Relaxed surfaces of Ti4Au2C2Si (R3m)

Miller indices refer to the conventional cell with roughly a = 3.1 Å, c = 46.0 Å. A slab's termination, or an adsorbate's site, needn't be the most stable one. Unless it was free, the lattice is the bulk crystal's, which may come from another functional.

A (0001) slab (2 Au, 2 C, 1 Si and 4 Ti atoms), relaxed in RPBE with the first 5 atoms held:
9
Lattice="3.0888 0 0 -1.5444 2.675 0 0 0 27.9013" pbc="T T F"
Au 0 0 6.139
Ti 0 1.783 8.317
C 1.544 0.892 9.382
Ti 0 0 10.709
C 0 1.783 11.985
Ti 1.544 0.892 13.102
Si 0 0 15.165
Ti 1.544 0.892 17.178
Au 0 0 19.278

A (0001) slab with O added as an adsorbate (8 Au, 8 C, 1 O, 4 Si and 16 Ti atoms), relaxed in RPBE with the first 16 atoms held:
37
Lattice="6.1776 0 0 -3.0888 5.35 0 0 0 27.9013" pbc="T T F"
Au 0 0 6.12
Au 3.089 0 6.12
Au -1.544 2.675 6.12
Au 1.544 2.675 6.12
Ti 1.544 0.892 8.223
Ti 4.633 0.892 8.223
Ti 0 3.567 8.223
Ti 3.089 3.567 8.223
Si 0 0 10.236
Si 3.089 0 10.236
Si -1.544 2.675 10.236
Si 1.544 2.675 10.236
Ti 1.544 0.892 12.297
Ti 4.633 0.892 12.297
Ti 0 3.567 12.297
Ti 3.089 3.567 12.297
C 0.001 1.784 13.413
C 3.088 1.784 13.413
C -1.544 4.458 13.423
C 1.544 4.457 13.413
Ti -1.544 2.68 14.693
Ti 1.544 2.675 14.676
Ti -3.085 5.348 14.693
Ti -0.004 5.348 14.693
C 1.544 0.895 16.027
C 4.633 0.892 16.003
C 0.003 3.565 16.027
C 3.086 3.565 16.027
Ti 0 1.783 17.06
Ti 3.089 1.783 17.06
Ti 1.544 4.459 17.06
Ti -1.544 4.458 17.155
O -1.544 4.458 19.121
Au 1.544 2.675 19.237
Au 3.327 0.138 19.471
Au 5.939 0.138 19.471
Au 4.633 2.399 19.471

A (0001) slab with O added as an adsorbate (8 Au, 8 C, 1 O, 4 Si and 16 Ti atoms), relaxed in RPBE with the first 20 atoms held:
37
Lattice="6.1776 0 0 -3.0888 5.35 0 0 0 27.9013" pbc="T T F"
Au 0 0 6.139
Au 3.089 0 6.139
Au -1.544 2.675 6.139
Au 1.544 2.675 6.139
Ti 0 1.783 8.317
Ti 3.089 1.783 8.317
Ti -1.544 4.458 8.317
Ti 1.544 4.458 8.317
C 1.544 0.892 9.382
C 4.633 0.892 9.382
C 0 3.567 9.382
C 3.089 3.567 9.382
Ti 0 0 10.709
Ti 3.089 0 10.709
Ti -1.544 2.675 10.709
Ti 1.544 2.675 10.709
C 0 1.783 11.985
C 3.089 1.783 11.985
C -1.544 4.458 11.985
C 1.544 4.458 11.985
Ti 1.543 0.892 13.105
Ti 4.633 0.891 13.101
Ti 0 3.567 13.101
Ti 3.09 3.566 13.097
Si 3.071 0.01 15.166
Si -1.525 2.664 15.167
Si 1.564 2.71 15.166
Si 3.069 5.316 15.166
Ti 1.498 0.918 17.165
Ti 4.634 0.867 17.167
Ti 0.021 3.578 17.167
Ti 3.118 3.55 17.198
Au 2.976 0.065 19.193
Au -1.495 2.647 19.21
Au 1.571 2.855 19.404
Au 2.946 5.237 19.404
O 0.337 1.589 20.568
